Relaxed surfaces of Ti9B16Hg2 (P-3m1)

Miller indices refer to the conventional cell with roughly a = 3.0 Å, c = 33.1 Å. A slab's termination, or an adsorbate's site, needn't be the most stable one. Unless it was free, the lattice is the bulk crystal's, which may come from another functional.

A (0001) slab (16 B, 2 Hg and 9 Ti atoms), relaxed in r2SCAN:
27
Lattice="3.0367 0 0 -1.5183 2.6298 0 0 0 44.9623" pbc="T T F"
Hg 1.518 0.877 7.319
Ti 0 0 9.692
B 1.518 0.877 11.222
B 0 1.753 11.214
Ti 0 0 12.835
B 1.518 0.877 14.448
B 0 1.753 14.446
Ti 0 0 16.059
B 1.518 0.877 17.661
B 0 1.753 17.661
Ti 0 0 19.267
B 1.518 0.877 20.874
B 0 1.753 20.874
Ti 0 0 22.481
B 1.518 0.877 24.088
B 0 1.753 24.088
Ti 0 0 25.696
B 1.518 0.877 27.302
B 0 1.753 27.301
Ti 0 0 28.903
B 1.518 0.877 30.517
B 0 1.753 30.515
Ti 0 0 32.127
B 1.518 0.877 33.748
B 0 1.753 33.74
Ti 0 0 35.27
Hg 0 1.753 37.643

A (01-16) slab (80 B, 10 Hg and 45 Ti atoms), relaxed in r2SCAN with the first 51 atoms held:
135
Lattice="3.0367 0 0 0 36.4663 0 0 0 26.5178" pbc="T T F"
B 1.518 1.695 11.077
B 0 23.904 11.114
Ti 0 3.521 11.173
B 1.518 5.354 11.266
B 0 31.223 11.49
Ti 1.518 33.053 11.585
B 0 34.882 11.679
B 1.518 24.284 11.903
Ti 0 26.118 11.996
B 0 5.735 12.055
Ti 1.518 7.569 12.147
B 1.518 27.944 12.092
B 0 9.399 12.241
Ti 1.518 19.236 12.382
B 0 20.987 12.514
B 1.518 35.261 12.469
Ti 0 0.625 12.563
Hg 0 16.756 12.6
B 1.518 2.454 12.658
Hg 1.518 14.021 12.94
B 0 28.323 12.882
B 1.518 9.789 13.026
Ti 1.518 30.151 12.977
B 0 31.982 13.071
Ti 0 11.541 13.158
B 1.518 21.377 13.299
B 0 2.833 13.448
Ti 0 23.208 13.393
Ti 1.518 4.659 13.544
B 1.518 25.041 13.485
B 0 6.492 13.636
B 1.518 32.361 13.861
Ti 0 34.19 13.955
B 1.518 36.02 14.049
B 0 25.422 14.274
B 1.518 6.873 14.426
Ti 1.518 27.256 14.367
Ti 0 8.707 14.518
B 0 29.082 14.463
B 1.518 10.537 14.612
Ti 0 20.374 14.753
B 0 36.399 14.84
Ti 1.518 1.763 14.934
B 1.518 22.125 14.885
B 0 3.592 15.029
Hg 1.518 17.894 14.971
Hg 0 15.159 15.311
B 1.518 29.461 15.253
Ti 0 31.289 15.348
B 0 10.927 15.397
B 1.518 33.12 15.442
Hg 0 14.452 7.254
Ti 1.518 5.375 7.538
B 0 7.032 7.584
Ti 1.518 17.036 7.618
B 1.518 25.837 7.59
Hg 1.518 11.668 7.76
B 1.518 33.144 7.792
B 0 18.584 7.858
Ti 0 34.802 7.858
B 1.518 0.1 8.008
B 0 26.079 8.038
B 1.518 7.515 8.194
Ti 1.518 28.006 8.29
Ti 0 9.239 8.43
B 0 29.637 8.421
B 1.518 19.112 8.487
B 0 0.566 8.618
Ti 0 20.964 8.707
B 1.518 22.664 8.825
Ti 1.518 2.373 8.863
B 0 4.197 8.88
B 1.518 30.136 9.024
Ti 0 31.975 9.153
B 1.518 33.782 9.353
B 0 23.113 9.483
Ti 1.518 24.949 9.636
B 1.518 4.59 9.676
B 0 26.818 9.696
Ti 0 6.408 9.813
B 1.518 8.251 9.857
Hg 1.518 15.485 10.041
Ti 0 18.065 10.031
B 1.518 19.841 10.126
B 0 34.145 10.123
Ti 1.518 35.966 10.236
B 0 1.31 10.28
Hg 0 12.832 10.399
B 1.518 27.201 10.499
B 0 8.639 10.646
Ti 0 29.03 10.643
Ti 1.518 10.388 10.747
B 1.518 30.873 10.67
B 0 20.231 10.921
Ti 1.518 22.062 11.067
Ti 1.518 12.686 15.48
B 0 22.52 15.677
Ti 1.518 24.346 15.724
B 1.518 3.943 15.849
Ti 0 5.781 15.877
B 0 26.168 15.86
B 1.518 7.617 16.019
B 0 33.502 16.24
Ti 1.518 35.315 16.283
B 0 0.668 16.396
B 1.518 26.541 16.657
Ti 0 28.4 16.701
B 0 7.994 16.826
B 1.518 30.219 16.847
Ti 1.518 9.868 16.878
B 0 11.715 17.005
Ti 1.518 21.539 17.099
B 1.518 1.032 17.166
Ti 0 2.84 17.366
B 0 23.253 17.356
B 1.518 4.68 17.493
Hg 0 19.075 17.626
B 0 30.605 17.647
B 1.518 12.213 17.671
Ti 1.518 32.435 17.655
Ti 0 13.78 17.849
B 0 34.245 17.902
B 1.518 23.744 17.956
B 0 5.181 18.099
Hg 1.518 16.339 18.125
Ti 0 25.459 18.069
Ti 1.518 6.81 18.227
B 1.518 27.275 18.309
B 0 8.741 18.479
B 1.518 34.715 18.51
Ti 0 0.012 18.66
B 1.518 1.671 18.727
B 1.518 8.981 18.923
B 0 27.758 18.931
Ti 1.518 29.403 18.982

A (10-16) slab (80 B, 10 Hg and 45 Ti atoms), relaxed in r2SCAN with the first 51 atoms held:
135
Lattice="3.0367 0 0 0 36.4663 0 0 0 26.5185" pbc="T T F"
B 0 8.641 11.116
B 1.518 30.843 11.077
Ti 0 29.013 11.171
B 1.518 27.185 11.266
B 0 1.316 11.49
B 1.518 19.86 11.639
Ti 1.518 35.954 11.585
B 0 34.124 11.679
Ti 0 18.098 11.766
B 1.518 8.272 11.912
Ti 0 6.431 12
B 1.518 4.596 12.092
B 0 26.806 12.056
B 0 23.145 12.243
Ti 1.518 24.98 12.152
Hg 0 15.239 12.338
B 1.518 33.744 12.469
Ti 0 31.915 12.563
B 1.518 30.085 12.658
Hg 0 12.124 12.788
B 0 4.218 12.883
Ti 1.518 2.383 12.974
B 1.518 22.767 13.034
B 0 0.557 13.07
Ti 0 20.932 13.126
B 1.518 19.091 13.215
Ti 0 9.265 13.36
B 0 29.705 13.448
B 1.518 7.503 13.487
Ti 1.518 27.876 13.542
B 0 26.047 13.636
B 1.518 0.178 13.861
B 0 18.722 14.01
B 1.518 32.986 14.05
Ti 0 34.816 13.956
Ti 1.518 16.96 14.137
B 0 7.134 14.283
Ti 1.518 5.293 14.371
B 1.518 25.668 14.427
B 0 3.458 14.463
Ti 0 23.842 14.523
B 1.518 22.007 14.614
Hg 1.518 14.101 14.709
B 0 32.606 14.84
Ti 1.518 30.777 14.934
B 0 28.947 15.028
Hg 1.518 10.986 15.159
Ti 0 1.245 15.345
B 1.518 3.08 15.254
B 0 21.629 15.405
B 1.518 35.886 15.441
Hg 0 14.203 7.312
Hg 0 17.523 7.477
Ti 1.518 27.138 7.535
B 1.518 6.708 7.599
B 0 25.495 7.588
B 1.518 35.863 7.792
Ti 0 34.203 7.858
B 0 6.459 8.044
B 1.518 32.439 8.009
B 1.518 25.013 8.212
Ti 1.518 4.533 8.288
B 0 2.904 8.419
Ti 0 23.2 8.448
Ti 0 11.426 8.581
B 1.518 21.501 8.558
B 0 31.971 8.617
B 1.518 9.87 8.812
B 0 28.332 8.873
Ti 1.518 30.162 8.864
B 1.518 2.403 9.025
Ti 0 0.563 9.152
B 0 21.008 9.161
Ti 1.518 19.286 9.365
B 1.518 35.221 9.352
B 0 9.422 9.507
Ti 1.518 7.579 9.646
B 0 5.712 9.693
B 1.518 27.946 9.672
Ti 0 26.129 9.818
Hg 1.518 16.341 9.933
B 1.518 24.272 9.863
B 0 34.859 10.122
Hg 1.518 13.341 10.182
Ti 1.518 33.039 10.236
B 0 31.227 10.279
B 1.518 5.336 10.499
Ti 0 3.501 10.642
B 1.518 1.665 10.669
B 0 23.898 10.66
B 0 20.232 10.829
Ti 1.518 22.072 10.795
Ti 1.518 10.426 11.012
Ti 1.518 19.796 15.449
B 0 17.963 15.593
Ti 1.518 8.101 15.786
B 1.518 28.598 15.848
B 0 6.343 15.855
Ti 0 26.756 15.875
B 1.518 24.928 16.019
B 0 35.5 16.238
Ti 1.518 33.69 16.282
B 1.518 17.604 16.398
B 0 31.869 16.396
Ti 0 15.808 16.501
B 1.518 5.958 16.646
Ti 0 4.127 16.707
B 1.518 2.311 16.843
B 0 24.548 16.823
Ti 1.518 22.683 16.878
B 0 20.858 17.035
B 1.518 31.506 17.165
Ti 0 29.699 17.367
B 1.518 27.862 17.496
B 0 1.92 17.64
Hg 0 12.743 17.557
Ti 1.518 0.093 17.656
Hg 0 9.777 17.699
B 1.518 20.418 17.693
Ti 0 18.72 17.806
B 0 34.756 17.901
Ti 0 6.935 18.033
B 1.518 16.903 18.038
B 0 27.363 18.098
Ti 1.518 25.732 18.229
B 1.518 5.237 18.333
B 0 23.808 18.48
B 1.518 34.29 18.511
B 0 16.404 18.683
B 1.518 30.867 18.726
Ti 0 32.526 18.66
Ti 1.518 14.851 18.826
B 0 4.758 18.942
B 1.518 23.559 18.926
Ti 1.518 3.093 18.982

A (01-16) slab (80 B, 10 Hg and 45 Ti atoms), relaxed in r2SCAN with the first 48 atoms held:
135
Lattice="3.0367 0 0 0 36.4663 0 0 0 26.4621" pbc="T T F"
Ti 1.518 22.07 11.118
B 1.518 1.695 11.173
B 0 23.904 11.21
Ti 0 3.521 11.269
B 1.518 5.354 11.361
B 0 31.223 11.586
Ti 1.518 33.053 11.68
B 0 34.882 11.775
B 1.518 24.284 11.999
Ti 0 26.118 12.092
B 0 5.735 12.151
Ti 1.518 7.569 12.243
B 1.518 27.944 12.188
B 0 9.399 12.337
Ti 1.518 19.236 12.478
B 0 20.987 12.61
B 1.518 35.261 12.565
Ti 0 0.625 12.659
Hg 0 16.756 12.696
B 1.518 2.454 12.754
Hg 1.518 14.021 13.036
B 0 28.323 12.978
B 1.518 9.789 13.122
Ti 1.518 30.151 13.073
B 0 31.982 13.167
Ti 0 11.541 13.254
B 1.518 21.377 13.395
B 0 2.833 13.544
Ti 0 23.208 13.489
Ti 1.518 4.659 13.64
B 1.518 25.041 13.581
B 0 6.492 13.732
B 1.518 32.361 13.957
Ti 0 34.19 14.051
B 1.518 36.02 14.145
B 0 25.422 14.37
B 1.518 6.873 14.522
Ti 1.518 27.256 14.463
Ti 0 8.707 14.614
B 0 29.082 14.559
B 1.518 10.537 14.708
Ti 0 20.374 14.849
B 0 36.399 14.936
Ti 1.518 1.763 15.03
B 1.518 22.125 14.98
B 0 3.592 15.125
Hg 1.518 17.894 15.067
B 1.518 29.461 15.349
Hg 0 14.446 7.351
B 0 3.576 7.483
Ti 1.518 5.229 7.541
Ti 0 23.959 7.476
B 1.518 25.596 7.533
B 0 7.005 7.683
Ti 1.518 17.038 7.72
Hg 1.518 11.64 7.859
B 0 18.61 7.939
B 1.518 33.099 7.898
Ti 0 34.764 7.956
B 1.518 0.008 8.101
B 0 26.079 8.16
B 1.518 7.47 8.277
Ti 1.518 27.905 8.385
Ti 0 9.196 8.503
B 0 29.564 8.502
B 1.518 19.126 8.572
B 0 0.525 8.695
Ti 1.518 2.402 8.83
Ti 0 20.927 8.808
B 1.518 22.766 8.815
B 0 4.222 9.041
B 1.518 30.086 9.106
Ti 0 31.942 9.25
B 1.518 33.759 9.453
B 0 23.146 9.615
B 1.518 4.595 9.808
Ti 1.518 24.968 9.761
B 0 26.82 9.805
Ti 0 6.42 9.915
B 1.518 8.24 9.942
Hg 1.518 15.482 10.139
Ti 0 18.063 10.116
B 1.518 19.823 10.233
B 0 34.136 10.22
B 0 1.326 10.346
Ti 1.518 35.962 10.334
Hg 0 12.828 10.484
B 1.518 27.199 10.6
B 0 8.635 10.733
Ti 0 29.021 10.739
Ti 1.518 10.388 10.85
B 1.518 30.855 10.764
B 0 20.229 11.012
Ti 0 31.291 15.396
B 0 10.931 15.523
B 1.518 33.116 15.548
Ti 1.518 12.699 15.603
Hg 0 15.283 15.589
B 0 22.501 15.767
Ti 1.518 24.332 15.818
B 1.518 3.96 15.952
Ti 0 5.79 15.967
B 0 26.162 15.961
B 1.518 7.621 16.076
B 0 33.487 16.352
Ti 1.518 35.323 16.376
B 0 0.682 16.493
B 0 7.998 16.843
B 1.518 26.537 16.768
Ti 0 28.411 16.831
Ti 1.518 9.815 17.038
B 1.518 30.254 16.979
B 0 11.696 17.158
Ti 1.518 21.49 17.178
B 1.518 1.051 17.261
B 0 23.196 17.443
Ti 0 2.876 17.473
B 1.518 4.762 17.604
B 0 30.71 17.632
B 1.518 12.242 17.781
Hg 0 19.04 17.758
Ti 1.518 32.401 17.759
Ti 0 13.774 18.014
B 1.518 23.666 18.039
B 0 34.26 18.01
B 0 5.277 18.198
Ti 0 25.351 18.164
Ti 1.518 6.993 18.343
B 0 8.658 18.399
Hg 1.518 16.335 18.364
B 1.518 27.27 18.429
B 1.518 34.749 18.605
Ti 0 0.031 18.755
B 1.518 1.696 18.819
B 0 27.502 18.881

A (01-14) slab (80 B, 10 Hg and 45 Ti atoms), relaxed in r2SCAN with the first 50 atoms held:
135
Lattice="3.0367 0 0 0 34.5177 0 0 0 27.1791" pbc="T T F"
B 0 11.277 11.329
B 1.518 25.52 11.374
B 1.518 7.927 11.48
Ti 1.518 30.651 11.573
Ti 1.518 12.994 11.7
B 1.518 1.265 11.772
Hg 0 15.48 11.825
Hg 1.518 18.236 11.863
B 0 32.452 11.917
Ti 0 20.722 11.988
Ti 0 3.065 12.116
B 0 25.789 12.208
B 0 8.196 12.315
B 1.518 22.439 12.359
B 1.518 4.863 12.461
Ti 1.518 27.592 12.551
Ti 1.518 10 12.658
B 1.518 32.718 12.752
B 0 29.388 12.897
B 0 11.8 13.003
Ti 0 0 13.097
B 0 22.718 13.191
B 0 5.13 13.296
B 1.518 1.8 13.441
Ti 1.518 24.518 13.535
Ti 1.518 6.925 13.642
B 1.518 29.655 13.732
B 1.518 12.079 13.834
B 0 26.322 13.878
B 0 8.729 13.985
Ti 0 31.453 14.077
Ti 0 13.795 14.205
B 0 2.066 14.276
Hg 1.518 16.281 14.33
Hg 0 19.038 14.368
B 1.518 33.253 14.422
Ti 1.518 21.524 14.493
Ti 1.518 3.866 14.621
B 1.518 26.59 14.713
B 1.518 8.998 14.82
B 0 23.241 14.864
B 0 5.664 14.966
Ti 0 28.394 15.056
Ti 0 10.801 15.163
B 0 33.52 15.257
B 1.518 30.189 15.402
B 1.518 12.602 15.507
Ti 1.518 0.801 15.601
B 1.518 23.519 15.696
B 1.518 5.931 15.801
B 1.518 21.013 7.587
B 1.518 3.392 7.708
Ti 1.518 26.089 7.67
Ti 1.518 8.508 7.789
B 1.518 31.248 7.824
B 0 27.666 7.949
B 0 10.136 8.074
B 0 21.144 8.095
Ti 0 32.877 8.125
B 0 3.565 8.199
B 1.518 0.079 8.509
Ti 1.518 22.969 8.601
B 1.518 28.091 8.629
Ti 1.518 5.396 8.707
B 1.518 10.523 8.746
B 0 24.755 8.851
B 0 7.17 8.958
Hg 1.518 14.667 9.016
Hg 0 17.372 8.965
Ti 0 29.905 9.007
B 0 0.427 9.201
Ti 0 12.187 9.229
Ti 1.518 19.886 9.454
B 1.518 31.668 9.462
Ti 1.518 2.226 9.605
B 1.518 25.015 9.69
B 1.518 7.433 9.801
B 0 21.625 9.838
B 0 4.061 9.937
Ti 0 26.799 10.085
Ti 0 9.202 10.197
B 0 31.925 10.276
B 1.518 28.62 10.356
B 1.518 11.011 10.497
Ti 1.518 33.711 10.64
B 1.518 21.909 10.674
B 1.518 4.334 10.778
B 0 0.983 10.929
Ti 0 23.723 11.031
Ti 0 6.142 11.133
B 0 28.87 11.201
B 0 2.582 15.974
Ti 0 25.303 16.04
Ti 0 7.714 16.148
B 0 30.471 16.243
B 0 12.916 16.342
B 1.518 27.121 16.394
B 1.518 9.529 16.501
Ti 1.518 32.26 16.534
Ti 1.518 14.652 16.679
B 1.518 2.832 16.818
B 0 34.046 16.898
Hg 0 17.207 17.046
Ti 0 22.312 17.024
Ti 0 4.658 17.088
Hg 1.518 19.862 17.072
B 0 27.389 17.235
B 0 9.801 17.34
B 1.518 24.04 17.37
B 1.518 6.431 17.482
Ti 1.518 29.233 17.567
Ti 1.518 11.637 17.669
B 1.518 34.303 17.712
B 0 13.453 18.043
B 0 31.025 17.973
Ti 0 1.547 18.169
B 0 24.281 18.231
B 0 6.7 18.323
B 1.518 3.357 18.547
Ti 1.518 26.06 18.467
Ti 1.518 8.47 18.57
B 1.518 31.372 18.666
B 1.518 13.84 18.775
B 0 27.893 18.973
Ti 0 33.093 19.049
B 0 10.311 19.076
B 0 3.78 19.225
Ti 0 15.343 19.223
B 1.518 0.202 19.35
Ti 1.518 22.917 19.32
Ti 1.518 5.362 19.5
B 1.518 28.076 19.462
B 1.518 10.469 19.566
Hg 0 20.522 19.94
Hg 1.518 17.783 19.981

A (01-14) slab (80 B, 10 Hg and 45 Ti atoms), relaxed in r2SCAN with the first 48 atoms held:
135
Lattice="3.0367 0 0 0 34.5177 0 0 0 27.1222" pbc="T T F"
B 1.518 9.53 11.379
Ti 1.518 32.254 11.471
Ti 1.518 14.597 11.599
B 1.518 2.868 11.67
Hg 0 17.083 11.724
Hg 1.518 19.839 11.762
B 0 34.055 11.815
Ti 0 22.325 11.887
Ti 0 4.668 12.014
B 0 27.392 12.107
B 0 9.799 12.213
B 1.518 24.042 12.258
B 1.518 6.466 12.359
Ti 1.518 29.195 12.45
Ti 1.518 11.603 12.557
B 1.518 34.321 12.651
B 0 30.991 12.796
B 0 13.403 12.901
Ti 0 1.603 12.995
B 0 24.321 13.089
B 0 6.733 13.194
B 1.518 3.403 13.34
Ti 1.518 26.121 13.434
Ti 1.518 8.528 13.54
B 1.518 31.258 13.631
B 1.518 13.681 13.732
B 0 27.924 13.777
B 0 10.332 13.884
Ti 0 33.056 13.976
Ti 0 15.398 14.103
B 0 3.669 14.175
Hg 1.518 17.884 14.228
B 1.518 0.338 14.32
Hg 0 20.641 14.267
Ti 1.518 23.127 14.392
Ti 1.518 5.469 14.519
B 1.518 28.193 14.611
B 1.518 10.601 14.718
B 0 24.843 14.763
B 0 7.267 14.864
Ti 0 29.997 14.955
Ti 0 12.404 15.061
B 0 0.605 15.155
B 1.518 31.792 15.301
B 1.518 14.204 15.406
Ti 1.518 2.404 15.5
B 1.518 25.122 15.594
B 1.518 7.534 15.699
B 1.518 4.997 7.606
Ti 1.518 27.665 7.577
Ti 1.518 10.115 7.688
B 1.518 32.845 7.722
B 0 29.249 7.852
B 0 11.743 7.974
Ti 0 34.479 8.024
B 0 5.168 8.097
B 0 22.861 8.144
B 1.518 1.679 8.407
Ti 1.518 24.475 8.457
B 1.518 29.675 8.535
Ti 1.518 7 8.605
B 1.518 12.13 8.646
Hg 0 19.056 8.802
B 0 26.314 8.751
B 0 8.775 8.856
Hg 1.518 16.286 8.934
Ti 0 31.5 8.897
B 0 2.028 9.1
Ti 0 13.798 9.126
Ti 1.518 21.615 9.162
B 1.518 33.266 9.359
Ti 1.518 3.828 9.503
B 1.518 26.591 9.592
B 1.518 9.038 9.699
B 0 5.664 9.836
B 0 23.248 9.793
Ti 0 28.38 9.983
Ti 0 10.808 10.095
B 0 33.523 10.173
B 1.518 30.213 10.254
B 1.518 12.617 10.394
Ti 1.518 0.793 10.538
B 1.518 23.518 10.599
B 1.518 5.937 10.676
B 0 2.586 10.827
Ti 0 25.328 10.93
Ti 0 7.745 11.031
B 0 30.467 11.1
B 0 12.886 11.225
B 1.518 27.116 11.282
B 0 4.185 15.872
Ti 0 26.917 15.943
Ti 0 9.317 16.047
B 0 32.08 16.137
B 0 14.518 16.242
B 1.518 28.722 16.311
B 1.518 11.132 16.4
Ti 1.518 33.868 16.429
Ti 1.518 16.249 16.577
B 1.518 4.435 16.716
B 0 1.133 16.796
Hg 0 18.798 16.923
Ti 0 23.895 16.876
Ti 0 6.261 16.986
Hg 1.518 21.446 16.954
B 0 11.404 17.238
B 0 28.986 17.168
B 1.518 25.604 17.253
B 1.518 8.034 17.38
Ti 1.518 30.853 17.433
B 1.518 1.389 17.61
Ti 1.518 13.24 17.569
B 0 15.059 17.944
B 0 32.634 17.863
Ti 0 3.15 18.067
B 0 25.879 18.055
B 0 8.303 18.221
B 1.518 4.961 18.446
Ti 1.518 10.074 18.469
Ti 1.518 27.623 18.491
B 1.518 32.972 18.558
B 1.518 15.45 18.676
Ti 0 0.177 18.947
B 0 29.535 18.898
B 0 11.915 18.974
B 0 5.384 19.123
Ti 0 16.964 19.098
B 1.518 1.805 19.248
Ti 1.518 6.966 19.399
B 1.518 29.762 19.361
B 1.518 12.072 19.465
Ti 1.518 24.834 19.468
Hg 0 22.292 19.702
B 0 26.343 19.678
Hg 1.518 19.446 19.866

A (01-16) slab (80 B, 10 Hg and 45 Ti atoms), relaxed in r2SCAN:
135
Lattice="3.0367 0 0 0 36.4663 0 0 0 26.3301" pbc="T T F"
Hg 1.518 11.342 6.875
Ti 0 8.952 7.429
B 1.518 7.444 7.473
B 0 26.128 7.551
Ti 1.518 27.782 7.594
B 0 29.525 7.718
B 0 0.601 7.947
B 1.518 19.245 7.936
Ti 1.518 2.265 7.984
Ti 0 20.931 8.031
B 0 3.98 8.102
B 1.518 22.59 8.197
B 1.518 30.017 8.304
Ti 0 31.861 8.52
B 1.518 33.523 8.606
B 1.518 4.501 8.681
Ti 0 6.365 8.821
Hg 1.518 15.568 8.839
B 0 23.109 8.793
Ti 1.518 24.976 8.905
B 1.518 8.2 8.994
Ti 0 18.145 9.084
B 0 26.787 9.106
B 0 34.053 9.194
Hg 0 12.851 9.326
Ti 1.518 35.922 9.301
B 0 1.279 9.495
B 1.518 19.864 9.523
B 0 8.622 9.737
Ti 1.518 10.388 9.835
B 1.518 27.164 9.873
Ti 0 28.98 9.962
B 1.518 30.808 9.951
B 1.518 1.666 10.259
Ti 0 3.492 10.342
B 1.518 5.326 10.323
B 0 20.221 10.303
Ti 1.518 22.053 10.436
B 0 23.894 10.425
B 0 31.202 10.746
B 0 34.857 10.829
Ti 1.518 33.023 10.855
B 0 5.718 11.119
Ti 1.518 7.56 11.234
B 1.518 24.268 11.224
B 0 9.408 11.298
Ti 0 26.097 11.345
B 1.518 27.919 11.437
B 1.518 35.243 11.621
Ti 0 0.604 11.732
Hg 0 16.662 11.651
Ti 1.518 19.187 11.726
B 1.518 2.434 11.815
B 0 20.94 11.903
Hg 1.518 14.051 11.972
B 1.518 9.808 12.075
Ti 0 11.574 12.179
B 0 28.312 12.2
Ti 1.518 30.149 12.26
B 0 31.97 12.333
B 0 2.832 12.575
Ti 1.518 4.672 12.641
B 0 6.494 12.713
B 1.518 21.336 12.678
Ti 0 23.192 12.751
B 1.518 25.027 12.822
B 1.518 32.369 13.114
Ti 0 34.19 13.165
B 1.518 36.012 13.216
B 1.518 6.887 13.508
Ti 0 8.722 13.579
B 0 25.42 13.617
B 1.518 10.579 13.652
Ti 1.518 27.242 13.689
B 0 29.082 13.755
B 0 36.411 13.997
Ti 1.518 1.765 14.07
B 0 3.603 14.131
Ti 0 20.34 14.151
B 1.518 22.106 14.255
B 0 10.975 14.428
Hg 1.518 17.863 14.358
B 1.518 29.48 14.515
Ti 1.518 12.727 14.604
Ti 0 31.311 14.598
Hg 0 15.252 14.679
B 1.518 33.138 14.709
B 1.518 3.995 14.893
Ti 0 5.818 14.985
B 0 22.507 15.032
B 1.518 7.647 15.106
Ti 1.518 24.354 15.096
B 0 26.196 15.211
B 0 33.524 15.501
Ti 1.518 35.358 15.475
B 0 0.712 15.584
B 0 8.021 15.905
Ti 1.518 9.862 15.894
B 0 11.694 16.027
B 1.518 26.589 16.007
Ti 0 28.423 15.988
B 1.518 30.248 16.071
B 1.518 1.106 16.379
Ti 0 2.934 16.368
B 1.518 4.751 16.457
Ti 1.518 21.527 16.496
B 0 23.292 16.593
B 1.518 12.051 16.807
B 0 30.635 16.835
Hg 0 19.064 17.005
Ti 1.518 32.459 17.029
B 0 34.328 17.136
B 0 5.128 17.224
Ti 0 13.77 17.246
B 1.518 23.715 17.337
Ti 1.518 6.938 17.425
B 0 8.806 17.538
Hg 1.518 16.347 17.491
Ti 0 25.549 17.509
B 1.518 27.413 17.649
B 1.518 34.858 17.724
Ti 0 0.054 17.81
B 1.518 1.898 18.026
B 1.518 9.325 18.133
B 0 27.935 18.228
Ti 0 10.984 18.299
Ti 1.518 29.65 18.346
B 1.518 12.67 18.394
B 0 31.314 18.383
B 0 2.389 18.612
Ti 1.518 4.133 18.736
B 0 5.786 18.779
Ti 0 22.962 18.902
B 1.518 24.471 18.857
Hg 1.518 20.572 19.456

A (10-16) slab (80 B, 10 Hg and 45 Ti atoms), relaxed in r2SCAN with the first 49 atoms held:
135
Lattice="3.0367 0 0 0 36.4663 0 0 0 26.4945" pbc="T T F"
Ti 1.518 25.6 11.111
B 0 23.771 11.206
B 1.518 34.368 11.43
Ti 0 32.54 11.525
B 0 16.446 11.579
B 1.518 30.71 11.619
Ti 1.518 14.684 11.706
Ti 1.518 3.017 11.94
B 0 4.858 11.852
B 0 1.182 12.032
B 1.518 23.392 11.996
Ti 0 21.566 12.092
B 1.518 19.731 12.183
Hg 1.518 11.825 12.278
B 0 30.33 12.409
Ti 1.518 28.501 12.503
B 0 26.672 12.598
Hg 1.518 8.71 12.728
B 1.518 0.804 12.823
Ti 0 35.436 12.914
B 0 19.353 12.974
B 1.518 33.61 13.01
Ti 1.518 17.518 13.066
B 0 15.677 13.155
Ti 1.518 5.851 13.3
B 0 4.089 13.427
B 1.518 26.292 13.388
Ti 0 24.462 13.482
B 1.518 22.633 13.576
B 0 33.23 13.801
Ti 1.518 31.402 13.896
B 1.518 15.308 13.95
B 0 29.572 13.99
Ti 0 13.546 14.077
B 1.518 3.72 14.223
Ti 0 1.879 14.311
B 1.518 0.044 14.403
B 0 22.254 14.367
Ti 1.518 20.428 14.463
Hg 0 10.687 14.649
B 0 18.593 14.554
B 1.518 29.192 14.78
Ti 0 27.363 14.874
B 1.518 25.534 14.968
Hg 0 7.572 15.099
B 0 36.133 15.194
B 1.518 18.215 15.345
Ti 1.518 34.298 15.285
B 0 32.472 15.381
Hg 1.518 10.79 7.232
Hg 1.518 14.12 7.412
B 1.518 22.082 7.528
Ti 0 23.725 7.474
B 0 32.468 7.735
Ti 1.518 30.802 7.801
B 0 29.033 7.945
Ti 0 1.297 8.213
B 1.518 2.966 8.156
B 0 21.601 8.152
Ti 1.518 19.788 8.388
B 1.518 36.051 8.355
Ti 1.518 8.038 8.52
B 0 18.089 8.498
B 1.518 28.565 8.553
B 0 6.504 8.745
B 1.518 24.92 8.812
Ti 0 26.751 8.797
B 0 35.536 8.951
B 1.518 17.596 9.101
Ti 1.518 33.65 9.08
Ti 0 15.874 9.305
B 0 31.824 9.293
B 1.518 5.986 9.382
Ti 0 4.113 9.514
B 0 24.534 9.611
B 1.518 2.299 9.71
B 0 20.859 9.803
Ti 1.518 22.716 9.758
Hg 0 12.932 9.869
Hg 0 9.942 10.121
B 1.518 31.458 10.061
B 1.518 27.816 10.213
Ti 0 29.632 10.172
B 0 1.927 10.479
Ti 1.518 0.097 10.588
B 1.518 20.484 10.6
B 0 34.734 10.601
Ti 0 18.659 10.735
B 1.518 16.819 10.77
Ti 0 7 10.935
B 1.518 5.225 11.02
B 0 27.429 11.003
Ti 0 16.382 15.389
B 1.518 14.548 15.533
Ti 0 4.686 15.714
B 1.518 2.924 15.803
Ti 1.518 23.341 15.814
B 0 25.18 15.785
B 0 21.514 15.958
Ti 0 30.276 16.22
B 1.518 32.103 16.207
B 0 14.189 16.338
B 1.518 28.453 16.335
Ti 1.518 12.393 16.439
Ti 1.518 0.727 16.643
B 0 2.539 16.595
B 0 35.372 16.748
Ti 0 19.268 16.817
B 1.518 21.132 16.763
B 1.518 17.443 16.975
B 0 28.079 17.102
Ti 1.518 26.276 17.298
B 0 24.446 17.436
Hg 1.518 9.323 17.5
B 1.518 34.997 17.514
Hg 1.518 6.345 17.646
B 0 17.002 17.633
Ti 1.518 15.304 17.745
Ti 0 33.179 17.721
B 1.518 31.309 17.861
Ti 1.518 3.485 17.991
B 0 13.486 17.978
B 1.518 23.946 18.037
Ti 0 22.316 18.169
B 0 1.788 18.295
B 1.518 20.393 18.42
B 0 30.795 18.453
B 1.518 12.987 18.622
Ti 1.518 29.085 18.601
B 0 27.427 18.66
Ti 0 11.435 18.767
B 1.518 1.317 18.879
B 0 20.144 18.867
Ti 0 36.003 19.013
B 1.518 34.35 19.073
